Relaxed structures: amorphous SiO2/HfO2 with an oxide layer of 50% Te and 50% V

Each slab has the added oxide between SiO2 below and HfO2 above. Learned potentials melted, quenched and relaxed it. DFT then relaxed only its middle, for up to 12 steps.

A slab (Hf24O114Si24Te4V4), relaxed in r2SCAN:
170
Lattice="10.5 0 0 0 10.5 0 0 0 30" pbc="T T F"
O 0.493 5.216 5.072
O 2.573 7.153 5.26
O 10.473 7.84 5.514
O 10.097 2.412 5.675
Si 1.056 6.641 5.697
O 5.292 7.533 5.779
O 3.752 9.564 5.812
O 7.954 8.522 5.925
Si 0.107 3.94 6.064
O 7.368 5.939 6.139
Si 3.743 7.962 6.112
O 5.491 1.182 6.278
Si 6.806 7.455 6.395
O 10.063 10.273 6.402
Si 9.496 8.738 6.467
O 2.925 1.389 6.551
Si 4.159 0.345 6.704
O 8.011 1.134 6.812
Si 9.605 1.288 6.783
O 1.523 3.655 6.768
O 6.892 3.44 6.932
O 9.396 4.462 7.001
Si 6.64 1.864 7.209
Si 7.82 4.749 7.165
O 1.114 6.364 7.289
Si 2.595 2.684 7.441
O 3.295 7.754 7.676
O 3.906 3.559 7.76
O 6.683 7.696 8.007
O 9.544 8.254 8.028
O 5.128 5.672 8.228
O 4.412 10.347 8.24
O 10.08 1.79 8.277
Si 2.109 6.927 8.421
O 7.615 5.301 8.683
O 6.284 1.548 8.775
O 2.072 2.208 8.877
Si 4.027 4.717 8.881
Si 6.416 6.373 8.891
O 2.714 5.613 9.165
Si 0.722 1.366 9.344
Si 10.443 8.751 9.329
O 0.656 10.228 9.276
Si 5.408 0.345 9.424
O 1.25 7.783 9.481
O 6.287 9.59 9.92
O 4.617 4.158 10.278
O 6.173 6.915 10.376
O 9.463 8.598 10.592
O 4.644 0.896 10.73
O 0.403 1.8 10.853
Si 6.01 8.411 10.998
O 4.459 8.539 11.458
O 7.001 4.548 11.569
Si 5.431 4.268 11.675
Si 8.791 8.231 12.029
O 7.195 8.539 12.08
O 9.718 3.76 12.167
Si 4.727 1.341 12.279
Si 10.314 2.29 12.274
O 5.307 2.837 12.418
O 2.542 6.618 12.354
O 9.044 6.705 12.425
Te 2.877 8.479 12.545
O 4.84 5.416 12.652
O 9.179 1.252 12.819
O 3.183 1.383 12.771
O 2.672 4.036 12.934
Hf 8.379 4.946 12.872
O 9.498 9.16 13.13
O 5.63 0.435 13.273
Si 3.334 5.475 13.257
O 0.899 2.273 13.455
Si 2.457 2.576 13.609
Si 9.334 0.051 13.902
O 3.855 8.474 14.068
O 7.926 4.578 14.749
O 1.28 8.001 14.698
O 7.986 0.066 14.827
O 0.152 0.153 14.845
Te 6.567 1.369 14.811
O 3.316 5.836 14.802
O 2.986 2.534 15.123
V 0.923 9.292 15.735
Hf 3.174 7.525 15.868
O 5.573 0.648 16.168
O 5.234 3.886 16.285
O 2.432 9.587 16.349
O 5.058 8.291 16.391
V 3.652 3.262 16.61
Hf 7.267 4.346 16.591
O 7.451 2.31 16.7
O 10.289 9.102 17.024
O 6.789 6.242 17.092
O 1.722 7.032 17.137
O 2.488 4.277 17.257
O 4.079 6.299 17.599
V 5.495 7.212 17.584
Te 9.147 0.152 17.662
O 3.935 2.074 17.75
O 7.816 9.326 17.776
O 8.672 4.474 18.05
Hf 6.006 1.633 18.067
Hf 2.037 5.812 18.611
O 5.967 3.392 19.011
O 10.384 0.225 19.182
O 7.873 0.854 19.178
O 5.524 7.961 19.182
O 5.374 0.214 19.347
O 0.651 4.253 19.305
O 0.487 7.327 19.48
V 9.371 4.258 19.599
Te 1.789 8.847 19.786
Hf 7.139 9.347 19.759
O 3.302 4.636 19.943
O 2.93 7.238 19.893
O 7.962 7.558 19.866
O 8.949 2.818 20.361
Hf 5.035 3.802 20.719
O 9.091 5.473 20.698
Hf 9.577 0.911 20.885
O 3.429 2.332 20.945
Hf 9.554 7.523 20.922
Hf 1.781 3.761 21.006
Hf 4.652 7.522 20.99
O 3.312 9.372 21.012
Hf 4.44 0.625 21.071
O 8.667 9.595 21.087
O 5.563 5.708 21.321
O 0.692 9.047 21.345
O 0.733 2.025 21.43
O 5.918 2.058 21.468
O 1.162 5.529 21.548
O 5.852 9.133 21.456
O 4.694 0.386 23.086
O 9.945 0.383 23.082
O 4.695 3.89 23.088
O 9.946 3.885 23.078
O 4.694 7.386 23.089
O 9.943 7.384 23.079
O 1.974 0.383 23.285
O 7.224 0.383 23.272
O 1.976 3.882 23.282
O 7.225 3.883 23.273
O 1.975 7.385 23.284
O 7.221 7.381 23.28
Hf 0.862 2.132 23.567
Hf 6.109 2.132 23.563
Hf 0.862 5.633 23.564
Hf 6.107 5.63 23.571
Hf 0.861 9.132 23.567
Hf 6.109 9.133 23.566
Hf 3.449 0.383 24.674
Hf 8.695 0.38 24.664
Hf 3.447 3.882 24.674
Hf 8.697 3.88 24.663
Hf 3.447 7.383 24.675
Hf 8.698 7.379 24.665
O 4.745 2.136 25.04
O 9.993 2.135 25.038
O 4.744 5.633 25.05
O 9.993 5.63 25.035
O 4.746 9.135 25.044
O 9.994 9.129 25.038
O 2.302 2.133 25.099
O 7.551 2.13 25.087
O 2.301 5.633 25.095
O 7.552 5.628 25.093
O 2.303 9.133 25.098
O 7.553 9.134 25.088

A slab (Hf24O114Si24Te4V4), relaxed in r2SCAN:
170
Lattice="10.5 0 0 0 10.5 0 0 0 30" pbc="T T F"
O 1.396 0.926 5.295
O 4.021 1.155 5.337
O 2.792 8.955 5.342
O 6.609 2.054 5.491
O 0.823 3.657 5.601
O 9.337 1.757 5.742
Si 2.76 0.124 5.755
O 4.261 6.503 5.792
O 4.731 3.863 5.865
Si 0.438 2.083 5.985
Si 5.057 2.26 6.023
O 1.676 6.366 6.19
Si 2.963 7.455 6.173
O 9.622 5.495 6.402
Si 7.914 2.068 6.496
Si 0.707 5.04 6.539
Si 5.08 5.308 6.59
O 6.716 5.609 6.603
O 8.079 3.522 7.2
Si 8.201 5.135 7.172
O 2.84 0.066 7.375
O 0.707 1.94 7.567
O 5.08 1.998 7.636
O 3.342 8.028 7.65
O 7.493 1.018 7.686
O 5.368 9.921 7.949
O 1.086 4.467 8.051
O 4.499 5.243 8.12
Si 3.788 9.513 8.143
Si 6.01 0.874 8.365
O 8.447 5.785 8.629
Si 0.792 3.009 8.77
O 9.915 3.391 9.544
Si 4.24 4.973 9.659
O 0.185 6.609 9.673
O 3.31 9.543 9.731
O 1.866 2.341 9.814
Si 9.056 6.637 9.837
O 6.268 1.154 9.895
O 4.138 3.384 9.894
O 2.835 5.667 10.096
O 8.272 8.06 10.066
O 5.548 5.405 10.555
Si 3.221 2.368 10.745
Si 1.462 6.348 10.656
Si 9.03 2.975 10.837
O 7.476 3.483 10.78
O 9.231 1.372 10.852
O 0.975 10.289 10.901
O 1.865 7.82 11.107
Si 2.334 9.371 11.051
O 4.151 1.083 11.19
O 8.776 5.852 11.206
Si 5.769 0.632 11.336
O 6.363 9.573 11.352
Si 7.797 8.785 11.484
Si 6.376 4.391 11.564
Si 10.133 0.308 11.669
O 9.096 9.621 11.947
O 1.066 5.442 11.958
O 2.65 2.993 12.157
O 9.684 3.553 12.19
O 5.203 3.536 12.308
O 6.555 1.34 12.556
O 2.941 9.546 12.555
Si 8.235 6.184 12.716
O 7.665 7.683 12.677
O 6.984 5.177 12.842
Si 0.047 4.674 12.984
O 0.109 1.019 13.056
Te 3.659 4.239 13.194
O 9.515 5.767 13.62
Te 2.519 8.054 13.94
O 0.825 3.72 14.067
V 6.647 0.847 14.315
O 5.216 0.006 14.501
V 0.325 2.021 14.469
O 4.017 3.241 14.644
O 7.918 10.337 14.712
O 1.093 9.044 14.766
O 1.839 6.094 14.892
O 3.859 8.418 15.141
O 9.458 2.017 15.327
O 1.395 1.067 15.423
O 6.793 1.852 15.69
O 7.685 6.202 15.812
Si 1.085 10.06 16.084
O 3.934 1.456 16.36
Hf 4.439 10.065 16.364
O 2.343 3.845 16.681
O 10.223 5.014 16.715
Te 1.5 5.669 16.725
Hf 8.163 0.563 16.766
Te 4.199 3.235 16.824
O 10.105 10.171 16.753
O 2.392 9.628 16.954
O 6.335 9.82 16.961
O 9.571 7.681 17.127
V 8.531 6.339 17.152
O 8.581 2.007 18.15
O 7.415 7.275 18.382
O 8.311 4.997 18.487
O 3.808 2.505 18.612
O 4.417 7.772 18.61
O 4.429 10.286 18.638
O 3.766 4.923 18.712
O 1.121 7.736 18.714
O 8.084 10.023 18.668
Hf 9.91 8.937 18.847
O 1.109 2.589 18.854
O 1.072 4.934 18.928
O 0.982 10.224 18.949
Hf 9.774 3.646 18.96
Hf 6.157 8.882 18.957
Hf 2.728 8.971 19.126
V 2.565 3.718 19.424
O 6.281 2.112 20.031
Hf 7.97 1.065 20.155
Hf 4.559 1.191 20.198
Hf 7.773 6.161 20.186
Hf 4.472 6.287 20.191
O 9.562 7.451 20.187
Hf 0.915 1.136 20.317
Hf 0.894 6.429 20.296
O 9.623 2.28 20.464
O 6.164 7.506 20.482
O 2.743 7.467 20.552
O 6.195 10.171 20.612
O 2.744 2.42 20.675
O 9.664 4.929 20.664
O 6.138 5.015 20.655
O 9.696 10.217 20.683
O 2.766 10.3 20.699
O 2.642 4.938 20.781
O 0.934 0.872 22.351
O 4.444 0.872 22.353
O 7.934 0.872 22.354
O 0.938 6.123 22.351
O 4.442 6.121 22.352
O 7.936 6.122 22.352
O 0.938 3.592 22.54
O 4.44 3.591 22.542
O 7.942 3.592 22.544
O 0.934 8.843 22.554
O 4.438 8.842 22.551
O 7.932 8.841 22.553
Hf 2.69 4.706 22.829
Hf 6.191 4.709 22.829
Hf 9.69 4.707 22.83
Hf 2.686 9.954 22.835
Hf 6.186 9.959 22.84
Hf 9.683 9.955 22.837
Hf 0.936 2.119 23.934
Hf 4.438 2.12 23.936
Hf 7.938 2.121 23.938
Hf 0.935 7.366 23.94
Hf 4.436 7.367 23.94
Hf 7.933 7.366 23.941
O 2.686 0.82 24.307
O 6.187 0.824 24.317
O 9.683 0.821 24.31
O 2.686 6.067 24.307
O 6.187 6.069 24.311
O 9.687 6.069 24.309
O 2.687 3.262 24.354
O 6.189 3.266 24.355
O 9.691 3.264 24.36
O 2.686 8.51 24.363
O 6.183 8.513 24.369
O 9.682 8.51 24.365

A slab (Hf24O114Si24Te4V4), relaxed in r2SCAN:
170
Lattice="10.5 0 0 0 10.5 0 0 0 30" pbc="T T F"
O 1.267 0.123 5.227
O 0.49 7.967 5.331
O 6.557 0.323 5.421
O 2.345 2.781 5.399
O 3.813 0.568 5.539
O 9.202 10.196 5.468
O 9.549 5.747 5.72
O 5.148 8.707 5.828
Si 0.176 9.542 5.799
Si 2.338 1.19 5.856
O 1.743 5.409 5.884
O 7.135 4.186 6.045
O 4.388 4.452 6.112
Si 0.481 6.482 6.117
O 7.004 6.656 6.14
Si 5.132 10.328 6.084
Si 2.765 4.144 6.254
Si 8.097 5.47 6.42
Si 7.849 10.387 6.352
Si 6.256 7.944 6.759
Si 5.749 4.013 6.935
O 7.51 8.94 7.023
O 1.971 1.234 7.44
O 0.181 9.492 7.413
O 5.652 2.505 7.489
O 7.8 0.941 7.614
O 5.297 0.058 7.71
O 0.517 6.892 7.691
O 2.685 3.723 7.824
O 8.501 5.274 7.996
O 5.387 7.601 8.09
Si 6.307 1.23 8.261
O 5.978 4.854 8.326
Si 0.326 8.301 8.481
Si 2.272 2.344 8.57
Si 7.388 5.112 9.162
O 0.915 2.528 9.371
O 3.547 2.06 9.525
O 9.518 8.059 9.519
O 1.533 8.694 9.499
Si 5.505 7.145 9.596
O 6.128 1.54 9.835
O 7.027 6.551 9.804
O 4.387 6.065 10.073
O 7.865 4.117 10.331
Si 4.804 2.199 10.554
O 5.445 8.342 10.694
Si 0.758 2.921 10.923
O 5.092 3.723 11.06
O 1.158 4.496 11.091
Si 1.494 8.681 11.133
O 9.738 2.534 11.244
Si 9.262 8.031 11.157
Si 4.696 5.257 11.457
O 1.914 7.167 11.558
Si 8.444 3.391 11.691
O 10.477 9.017 11.661
O 2.479 9.831 11.716
O 4.333 1.255 11.786
O 1.743 1.954 11.759
O 7.779 8.35 11.795
O 9.584 6.628 11.894
Si 6.229 7.838 12.038
Si 1.829 5.625 12.082
Si 2.818 0.849 12.203
O 5.847 6.203 12.201
O 3.35 5.136 12.339
O 7.346 2.494 12.438
O 9.056 4.376 12.805
Si 9.774 5.732 13.243
O 0.898 5.573 13.414
O 5.615 8.552 13.364
O 2.809 0.93 13.815
O 3.483 6.895 14.3
Te 6.968 2.22 14.435
V 4.274 8.249 14.553
O 0.558 9.962 14.644
O 8.807 1.614 14.719
O 9.166 6.187 14.67
O 7.275 4.02 14.811
V 1.8 0.323 15.125
O 3.232 9.508 15.323
O 1.03 2.035 15.388
Te 8.464 8.481 15.531
O 4.479 3.338 15.881
V 9.939 2.048 16.027
O 5.023 8.036 16.037
O 7.429 9.948 16.053
Hf 8.158 5.149 16.232
O 7.338 7.102 16.275
O 6.895 2.053 16.457
O 9.58 3.621 16.474
Te 3.037 4.339 16.532
O 1.992 0.252 16.964
O 9.542 8.486 17.049
O 4.13 5.694 17.108
O 10.127 1.09 17.421
Hf 3.855 9.61 17.383
O 6.588 4.915 17.495
O 4.903 0.929 17.618
Hf 5.531 3.067 17.724
Hf 6.841 0.338 17.758
O 9.498 5.873 17.767
Hf 5.663 6.982 17.782
O 3.32 3.283 18.128
O 5.749 8.982 18.06
O 3.453 7.844 18.336
V 1.153 0.463 18.618
O 1.728 5.47 18.596
O 7.161 2.23 18.808
O 7.452 7.121 18.977
Hf 9.207 8.165 19.016
O 8.13 9.92 19.058
O 2.88 10.283 19.131
Te 10.478 5.193 19.204
O 0.235 9.76 19.304
O 1.296 1.91 19.471
O 5.043 6.255 19.709
O 5.044 3.227 19.895
Hf 3.066 6.641 19.91
O 0.034 6.9 19.983
Hf 3.07 2.977 20.224
O 5.686 0.583 20.275
Hf 6.862 2.826 20.7
Hf 6.703 6.709 20.814
Hf 4.043 9.944 20.771
Hf 7.243 9.981 20.871
O 7.54 4.735 20.989
O 2.904 4.776 21.022
O 5.682 8.567 20.968
O 3.039 8.161 21.16
O 8.275 8.16 21.169
O 3.283 1.276 21.284
O 8.069 1.297 21.309
O 1.617 2.995 22.906
O 6.863 3.001 22.911
O 1.608 6.499 22.91
O 6.86 6.495 22.896
O 1.61 9.989 22.912
O 6.863 9.99 22.905
O 4.141 2.993 23.105
O 9.39 2.997 23.099
O 4.134 6.495 23.098
O 9.388 6.497 23.109
O 4.138 9.993 23.099
O 9.389 9.998 23.112
Hf 3.026 1.243 23.391
Hf 8.277 1.247 23.395
Hf 3.025 4.744 23.389
Hf 8.274 4.747 23.39
Hf 3.02 8.244 23.393
Hf 8.276 8.246 23.39
Hf 0.36 2.997 24.488
Hf 5.609 2.994 24.494
Hf 0.359 6.496 24.497
Hf 5.611 6.494 24.481
Hf 0.361 9.995 24.499
Hf 5.609 9.991 24.487
O 1.654 1.246 24.862
O 4.463 1.242 24.918
O 6.902 1.244 24.863
O 9.714 1.253 24.923
O 1.653 4.748 24.861
O 4.462 4.746 24.915
O 9.712 4.745 24.919
O 6.903 4.751 24.862
O 1.653 8.247 24.871
O 4.462 8.244 24.914
O 6.902 8.241 24.858
O 9.711 8.247 24.924

A slab (Hf24O114Si24Te4V4), relaxed in r2SCAN:
170
Lattice="10.5 0 0 0 10.5 0 0 0 30" pbc="T T F"
O 7.506 3.908 5.117
O 5.923 6.235 5.307
O 10.264 2.8 5.394
Si 8.931 3.667 5.903
Si 6.281 4.722 5.878
O 3.517 6.931 5.936
O 5.306 8.948 5.949
O 1.143 0.468 6.025
O 2.437 2.69 6.031
O 4.933 3.802 5.95
O 4.754 1.205 6.242
O 9.44 5.187 6.213
Si 5.055 7.336 6.172
Si 0.943 2.064 6.31
O 1.452 8.335 6.431
Si 3.985 2.627 6.579
O 1.377 5.684 6.756
Si 2.263 7.018 6.939
Si 4.836 10.209 6.907
Si 1.723 9.815 7.01
O 8.547 2.899 7.286
O 3.308 9.922 7.335
O 6.855 5.044 7.367
Si 10.419 5.594 7.434
O 5.298 7.05 7.76
O 0.447 2.175 7.88
O 3.798 2.827 8.184
O 10.167 6.987 8.211
O 5.816 10.239 8.213
Si 6.586 6.3 8.352
O 7.691 7.498 8.417
O 1.031 9.946 8.431
Si 9.658 3 8.465
O 2.628 7.058 8.519
O 10.247 4.505 8.617
Si 9.093 7.536 9.264
O 6.043 2.099 9.367
Si 5.705 0.496 9.614
Si 4.441 2.413 9.587
O 6.126 5.65 9.747
O 9.604 8.963 9.777
O 8.988 2.654 9.87
Si 0.613 9.57 9.926
O 4.125 0.836 9.985
Si 2.671 7.256 10.141
O 9.108 6.569 10.549
O 1.769 8.562 10.496
O 4.248 7.328 10.66
O 4.079 3.407 10.774
O 6.517 10.294 10.798
O 0.41 0.298 10.953
O 2.015 6.052 11.055
Si 5.528 6.394 11.062
Si 8.566 3.005 11.402
O 6.853 7.055 11.714
O 7.266 2.135 11.794
O 8.222 4.537 11.767
Si 8.248 6.172 11.85
Si 7.104 0.551 12.122
O 5.189 5.282 12.17
Si 10.054 0.695 12.282
O 9.797 2.334 12.25
Si 4.4 3.892 12.285
O 8.589 10.461 12.35
Si 2.05 5.701 12.651
O 2.977 4.365 12.881
O 6.058 0.428 13.346
O 5.077 2.849 13.257
O 8.854 6.628 13.263
O 0.731 5.07 13.361
O 2.626 7.021 13.406
O 0.328 0.337 13.605
Te 1.119 3.315 14.243
Si 5.376 1.6 14.283
Te 3.499 8.202 14.663
V 8.482 7.378 14.837
O 3.981 1.203 14.959
O 6.949 8.004 14.987
O 2.047 9.19 15.069
O 10.008 3.608 15.211
O 9.641 8.567 15.311
O 6.449 2.008 15.432
Hf 0.322 10.334 15.55
O 2.323 3.841 15.574
O 1.301 1.503 15.944
O 3.587 6.907 16.072
O 0.805 6.299 16.198
O 8.629 6.38 16.173
O 9.211 1.098 16.264
V 9.304 2.753 16.594
O 4.751 3.683 16.629
Hf 3.099 1.953 16.659
O 7.797 3.589 16.878
O 5.202 9.271 16.916
V 5.964 2.69 17.07
Te 2.33 5.77 17.134
Te 6.319 7.785 17.248
O 0.55 9.342 17.289
Hf 10.112 7.511 17.363
O 4.95 1.379 17.584
O 8.053 8.553 17.733
O 2.801 0.313 18.068
O 9.964 3.199 18.081
O 2.648 2.947 18.355
O 1.808 7.096 18.394
O 9.59 6.009 18.729
O 6.469 3.079 18.798
O 6.768 5.849 18.799
Hf 8.176 4.416 18.9
Hf 4.629 10.099 18.87
O 6.714 0.321 18.979
O 9.97 0.633 19.03
O 5.631 8.201 19.117
Hf 1.319 9.961 19.173
O 10.293 8.512 19.439
Hf 8.412 9.872 19.423
O 3.036 5.138 19.526
O 3.017 8.909 19.842
V 2.894 3.478 19.935
O 8.43 3.085 20.372
Hf 2.863 6.954 20.437
Hf 6.382 1.799 20.454
O 4.409 2.961 20.502
Hf 6.489 6.895 20.48
Hf 10.157 1.984 20.566
O 1.274 3.179 20.621
Hf 9.75 6.941 20.555
O 8.047 8.261 20.602
O 4.923 0.401 20.741
O 1.039 0.404 20.953
O 8.184 0.624 21.027
O 8.159 5.679 20.956
O 1.092 6.23 21.007
O 4.669 6.259 21.02
O 2.908 1.79 22.642
O 6.409 1.794 22.642
O 9.909 1.789 22.644
O 2.907 7.037 22.627
O 6.405 7.041 22.626
O 9.911 7.038 22.63
O 2.908 4.508 22.827
O 6.41 4.513 22.829
O 9.912 4.508 22.825
O 2.907 9.763 22.834
O 6.41 9.766 22.837
O 9.908 9.762 22.834
Hf 1.158 0.377 23.125
Hf 4.658 0.377 23.125
Hf 8.16 0.378 23.127
Hf 1.16 5.625 23.108
Hf 4.658 5.624 23.108
Hf 8.162 5.624 23.106
Hf 2.909 3.04 24.225
Hf 6.41 3.042 24.224
Hf 9.911 3.042 24.224
Hf 2.907 8.283 24.216
Hf 6.408 8.284 24.216
Hf 9.908 8.286 24.217
O 1.162 1.743 24.601
O 4.66 1.742 24.6
O 8.16 1.745 24.602
O 1.159 4.187 24.643
O 4.658 4.185 24.641
O 8.162 4.187 24.639
O 1.161 6.988 24.585
O 4.657 6.987 24.584
O 8.157 6.99 24.579
O 1.156 9.43 24.647
O 4.657 9.428 24.645
O 8.159 9.43 24.649

A slab (Hf24O114Si24Te4V4), relaxed in r2SCAN:
170
Lattice="10.5 0 0 0 10.5 0 0 0 30" pbc="T T F"
O 0.204 5.249 5.218
O 2.096 7.242 5.351
O 9.776 2.42 5.473
O 7.091 1.838 5.619
O 10 7.893 5.574
O 7.37 8.236 5.557
O 4.869 7.239 5.687
O 8.949 10.359 5.682
Si 0.604 6.722 5.839
Si 8.625 1.405 6.105
Si 10.411 3.842 6.055
O 4.255 3.054 6.223
Si 3.409 7.758 6.196
Si 8.78 8.806 6.155
O 3.461 9.398 6.221
Si 6.324 7.329 6.409
Si 5.748 2.313 6.506
O 1.421 3.504 6.638
O 7.015 5.874 6.598
O 5.224 0.851 7.027
O 9.135 4.276 6.968
Si 2.862 2.906 7.145
O 2.651 1.291 7.214
Si 3.783 0.12 7.252
O 6.499 3.457 7.378
Si 7.624 4.631 7.422
O 0.657 6.54 7.456
O 8.755 1.414 7.748
O 3.221 7.095 7.674
O 8.639 8.682 7.804
O 6.136 8.044 7.873
Si 1.826 6.92 8.498
O 3.176 3.6 8.603
O 3.758 9.966 8.713
Si 7.291 8.768 8.763
O 7.843 4.937 8.986
O 7.026 10.352 9.011
Si 8.07 1.119 9.179
O 1.6 8.372 9.224
O 0.927 2.906 9.511
O 1.804 5.646 9.513
Si 2.085 4.046 9.703
O 7.287 2.425 9.783
Si 2.827 9.274 9.855
O 9.43 0.977 10.078
Si 7.935 3.873 10.222
O 7.449 8.026 10.196
O 3.752 8.139 10.543
Si 10.365 2.233 10.555
O 9.405 3.511 10.798
O 2.306 10.389 10.917
O 2.635 3.904 11.206
O 7.305 4.623 11.489
Si 7.187 8.044 11.793
O 0.633 1.714 11.863
Si 4.072 7.619 12.033
O 3.736 6.044 12.234
O 5.647 7.873 12.229
Si 1.65 0.521 12.29
O 5.343 2.929 12.333
O 7.699 9.483 12.382
Si 2.673 4.854 12.505
O 7.904 6.855 12.616
Si 7.792 5.262 12.896
O 1.198 5.418 12.852
O 3.267 8.5 13.088
O 0.92 9.88 13.149
O 2.746 1.277 13.25
O 7.177 1.489 13.536
O 9.229 4.921 13.556
V 6.033 2.905 13.742
O 3.097 3.94 13.764
O 6.682 4.602 13.91
Te 6.867 10.19 14.002
Si 0.13 5.573 14.079
Hf 1.664 8.39 14.232
Si 3.093 2.413 14.342
O 0.053 7.181 14.334
O 4.684 2.253 14.744
O 8.555 10.103 14.902
O 2.678 6.742 15.007
O 0.521 4.802 15.464
O 2.207 2.409 15.688
O 6.842 2.854 15.856
O 7.113 8.045 15.905
O 2.012 9.37 15.938
Te 4.069 6.134 16.031
O 6.067 0.227 16.122
Te 8.845 8.728 16.273
V 6.109 1.826 16.874
Hf 1.372 3.723 16.913
O 4.372 7.774 16.941
O 2.987 5.087 17.143
O 10.409 10.486 17.152
O 10.114 2.715 17.392
Te 8.958 5.024 17.437
Hf 5.963 8.93 17.483
V 1.384 9.685 17.483
O 4.558 2.507 17.583
O 8.062 9.661 17.711
O 7.239 1.843 18.141
O 8.707 6.826 18.07
O 1.052 8.203 18.297
O 2.45 0.129 18.434
Hf 9.18 1.252 18.445
O 7.471 4.552 18.492
O 0.105 4.958 18.465
O 5.482 10.389 18.662
O 2.176 3.396 18.968
V 3.936 3.068 19.089
O 6.19 7.646 19.081
O 0.16 0.476 19.717
O 5.067 4.092 19.693
O 9.138 2.836 19.979
Hf 8.012 6.994 20.018
O 3.159 7.191 20.017
O 8.076 0.317 20.074
O 4.045 1.689 20.179
Hf 1.242 7.426 20.187
Hf 2.361 0.467 20.422
Hf 0.307 3.903 20.433
Hf 7.327 3.953 20.407
O 9.542 8.208 20.381
Hf 5.886 0.378 20.509
O 8.971 5.3 20.602
Hf 4.892 7.772 20.697
O 4.071 9.64 20.774
Hf 9.562 10.088 21.032
O 6.616 2.207 21.147
O 1.191 5.622 21.065
O 6.559 5.88 21.072
O 1.367 9.241 21.138
O 1.412 2.195 21.16
O 6.62 9.034 21.191
O 0.03 0.423 22.768
O 5.278 0.422 22.769
O 0.029 3.921 22.765
O 5.278 3.922 22.771
O 0.028 7.427 22.767
O 5.279 7.421 22.767
O 2.558 0.426 22.962
O 7.808 0.419 22.968
O 2.557 3.925 22.964
O 7.805 3.918 22.964
O 2.557 7.427 22.959
O 7.807 7.423 22.966
Hf 1.443 5.677 23.248
Hf 1.44 9.176 23.248
Hf 1.443 2.175 23.25
Hf 6.692 2.169 23.254
Hf 6.693 5.671 23.253
Hf 6.692 9.172 23.253
Hf 4.026 0.423 24.354
Hf 9.28 0.421 24.356
Hf 4.029 3.924 24.355
Hf 9.28 3.92 24.351
Hf 4.026 7.425 24.351
Hf 9.279 7.424 24.354
O 0.074 2.175 24.724
O 5.323 2.172 24.727
O 0.075 5.676 24.721
O 5.325 5.676 24.727
O 0.071 9.176 24.723
O 5.317 9.172 24.721
O 2.881 2.176 24.779
O 8.133 2.172 24.781
O 2.883 5.676 24.774
O 8.135 5.67 24.776
O 2.876 9.176 24.778
O 8.128 9.172 24.786
